Relaxed structures: Fm-3m RbBr(100) on P21/m Zn3Mo2O9(10-2)

4 cells of RbBr(100) on 1 of Zn3Mo2O9(10-2), with [001] along [010]; the film is strained by +3.4% and +0.5% in the plane and −0.1% along its normal. The learned potential PET-MAD placed the film on the substrate, for up to three pairs of terminations. DFT then relaxed up to 6 Å on each side of the interface, with the rest of the substrate held and the rest of the film rigid, and the same atoms of each slab alone.

The interface (24 Br, 20 Mo, 90 O, 24 Rb and 30 Zn atoms), relaxed in r2SCAN+rVV10:
188
Lattice="7.0909 0 0 0 13.7823 0 0 0 53.76" pbc="T T F"
O 1.777 5.531 6.99
O 0.218 9.21 7.037
O 3.32 9.203 7.041
Zn 5.314 9.259 7.474
Mo 1.769 9.637 7.835
O 1.773 11.38 8.044
O 5.312 10.93 8.422
Mo 1.773 4.695 8.454
O 0.215 3.723 8.563
O 3.33 3.72 8.572
O 5.321 7.656 8.562
O 1.771 0.929 8.674
Zn 5.32 3.902 9.026
Zn 0.089 1.559 9.153
Zn 3.451 1.567 9.153
Zn 1.773 12.884 9.257
O 5.318 2.025 9.486
O 1.767 8.939 9.453
O 3.891 13.198 9.472
O 6.745 13.189 9.47
O 1.77 5.912 9.728
Mo 5.315 12.167 9.673
O 5.317 5.36 10.244
Mo 5.319 7.129 10.23
Zn 1.772 7.539 10.795
O 1.774 11.95 11.023
O 3.887 7.732 11.079
O 6.75 7.731 11.082
O 0.32 1.89 11.237
O 3.226 1.894 11.238
O 5.315 11.388 11.25
Zn 5.317 2.002 11.465
Mo 1.772 2.423 12.113
O 1.769 4.172 12.166
O 5.318 3.554 12.641
Mo 1.773 11.228 12.614
O 5.318 0.515 12.698
O 1.773 7.424 12.768
O 0.341 10.195 12.835
O 3.205 10.195 12.835
Zn 5.318 10.486 12.974
Zn 0 8.042 13.218
Zn 3.545 8.042 13.218
Zn 1.773 5.599 13.463
O 3.886 5.89 13.601
O 6.75 5.89 13.601
O 1.773 1.787 13.738
O 5.318 8.661 13.668
Mo 5.318 4.857 13.822
O 1.773 12.531 13.795
O 5.318 11.921 14.298
Mo 5.318 13.684 14.345
Zn 1.773 0.28 14.979
O 3.886 0.472 15.232
O 6.751 0.472 15.232
O 1.773 4.674 15.169
O 5.318 4.136 15.424
O 0.34 8.337 15.36
O 3.205 8.337 15.36
Zn 5.318 8.53 15.613
Mo 1.773 8.908 16.247
O 1.773 10.671 16.295
Mo 1.773 3.953 16.77
O 5.318 10.061 16.797
O 1.773 0.149 16.924
O 5.318 7.023 16.855
O 0.341 2.92 16.991
O 3.205 2.92 16.991
Zn 5.318 3.211 17.13
Zn 0 0.767 17.374
Zn 3.545 0.767 17.374
Zn 1.773 12.107 17.619
O 5.318 1.386 17.824
O 3.886 12.397 17.757
O 6.75 12.397 17.757
O 1.773 8.295 17.894
O 1.773 5.256 17.951
Mo 5.318 11.364 17.978
O 5.318 4.646 18.454
Mo 5.318 6.409 18.501
Zn 1.773 6.787 19.135
O 1.773 11.181 19.325
O 3.886 6.98 19.388
O 6.751 6.98 19.388
O 0.34 1.062 19.516
O 3.205 1.062 19.516
O 5.318 10.643 19.58
Zn 5.318 1.255 19.77
Mo 1.773 1.633 20.404
O 1.773 3.396 20.451
Mo 1.773 10.46 20.927
O 5.318 2.786 20.954
O 5.318 13.53 21.011
O 1.773 6.656 21.081
O 0.341 9.427 21.147
O 3.205 9.427 21.147
Zn 5.318 9.718 21.286
Zn 0 7.275 21.53
Zn 3.545 7.275 21.53
Zn 1.773 4.832 21.775
O 3.886 5.122 21.913
O 6.75 5.122 21.913
O 5.318 7.894 21.98
O 1.773 1.02 22.05
Mo 5.319 4.088 22.14
O 1.754 11.747 22.127
O 5.287 11.133 22.614
Mo 5.288 12.892 22.633
Zn 1.71 13.296 23.3
O 3.828 13.495 23.434
O 1.752 3.973 23.518
O 6.709 13.447 23.552
O 5.316 3.325 23.717
O 0.401 7.662 23.655
O 3.225 7.769 23.728
Zn 5.341 7.766 23.925
Mo 1.768 8.186 24.652
O 5.364 6.075 24.887
O 1.705 9.921 24.973
Mo 1.787 3.122 25.053
O 3.164 2.021 25.171
O 5.558 9.159 25.236
O 0.321 2.154 25.312
O 1.738 13.264 25.267
Zn 5.323 2.374 25.435
Zn 3.64 13.7 25.484
O 3.96 11.604 25.583
Zn 6.976 13.744 25.647
O 5.271 0.589 26.135
Zn 1.813 11.487 26.101
O 1.786 7.377 26.209
Mo 5.324 10.625 26.191
O 6.802 11.666 26.29
O 1.972 4.254 26.386
Mo 5.313 5.567 26.581
O 4.993 3.82 26.705
Zn 1.8 5.877 27.441
O 6.855 5.859 27.395
O 4.038 6.388 27.464
O 4.896 10.176 27.792
Br 2.356 12.092 28.442
Rb 3.236 1.986 28.504
Rb 3.234 8.59 29.382
Br 6.538 1.712 29.547
Rb 6.258 12.021 29.507
Br 2.281 5.163 29.731
Br 6.861 8.501 29.845
Rb 5.986 5.127 29.977
Rb 6.493 1.739 32.952
Br 2.951 1.764 32.971
Br 3.032 8.683 32.973
Rb 2.859 12.132 33.049
Br 6.406 12.088 32.982
Rb 2.786 5.204 33.12
Rb 6.555 8.647 33.087
Br 6.347 5.188 33.202
Rb 2.91 1.762 36.463
Br 6.456 1.762 36.463
Br 2.91 5.208 36.463
Rb 6.456 5.208 36.463
Rb 2.91 8.654 36.463
Br 6.456 8.654 36.463
Br 2.91 12.099 36.463
Rb 6.456 12.099 36.463
Br 2.91 1.762 39.886
Rb 6.456 1.762 39.886
Rb 2.91 5.208 39.886
Br 6.456 5.208 39.886
Br 2.91 8.654 39.886
Rb 6.456 8.654 39.886
Rb 2.91 12.099 39.886
Br 6.456 12.099 39.886
Rb 2.922 1.77 43.321
Br 6.449 1.761 43.314
Br 2.903 5.207 43.314
Rb 6.468 5.216 43.321
Rb 2.922 8.661 43.321
Br 6.449 8.653 43.314
Br 2.903 12.098 43.314
Rb 6.468 12.107 43.321
Br 2.91 1.76 46.729
Rb 6.456 1.762 46.727
Rb 2.911 5.207 46.727
Br 6.455 5.206 46.729
Br 2.91 8.651 46.729
Rb 6.456 8.653 46.727
Rb 2.911 12.098 46.727
Br 6.455 12.097 46.729

The strained slab of Fm-3m RbBr(100) alone (24 Br and 24 Rb atoms), relaxed in r2SCAN+rVV10:
48
Lattice="7.0909 0 0 0 13.7823 0 0 0 30.24" pbc="T T F"
Rb 2.913 1.764 6.561
Br 6.452 1.758 6.571
Br 2.912 5.212 6.566
Rb 6.46 5.203 6.579
Br 6.446 8.648 6.564
Rb 2.902 8.651 6.567
Br 2.908 12.099 6.565
Rb 6.449 12.089 6.577
Br 2.901 1.757 9.973
Rb 6.45 1.759 9.973
Rb 2.935 5.199 9.967
Br 6.46 5.21 9.984
Br 2.9 8.646 9.976
Rb 6.443 8.656 9.971
Rb 2.909 12.093 9.972
Br 6.45 12.101 9.99
Rb 2.896 1.758 13.412
Br 6.441 1.758 13.412
Br 2.896 5.204 13.412
Rb 6.441 5.204 13.412
Rb 2.896 8.649 13.412
Br 6.441 8.649 13.412
Br 2.896 12.095 13.412
Rb 6.441 12.095 13.412
Br 2.896 1.758 16.836
Rb 6.441 1.758 16.836
Rb 2.896 5.204 16.836
Br 6.441 5.204 16.836
Br 2.896 8.649 16.836
Rb 6.441 8.649 16.836
Rb 2.896 12.095 16.836
Br 6.441 12.095 16.836
Rb 2.908 1.766 20.271
Br 6.434 1.757 20.263
Br 2.889 5.203 20.263
Rb 6.453 5.211 20.271
Br 6.434 8.648 20.263
Rb 2.908 8.657 20.271
Br 2.889 12.094 20.263
Rb 6.453 12.102 20.271
Br 2.896 1.756 23.679
Rb 6.442 1.757 23.677
Rb 2.897 5.203 23.677
Br 6.441 5.201 23.679
Br 2.896 8.647 23.679
Rb 6.442 8.648 23.677
Rb 2.897 12.094 23.677
Br 6.441 12.092 23.679
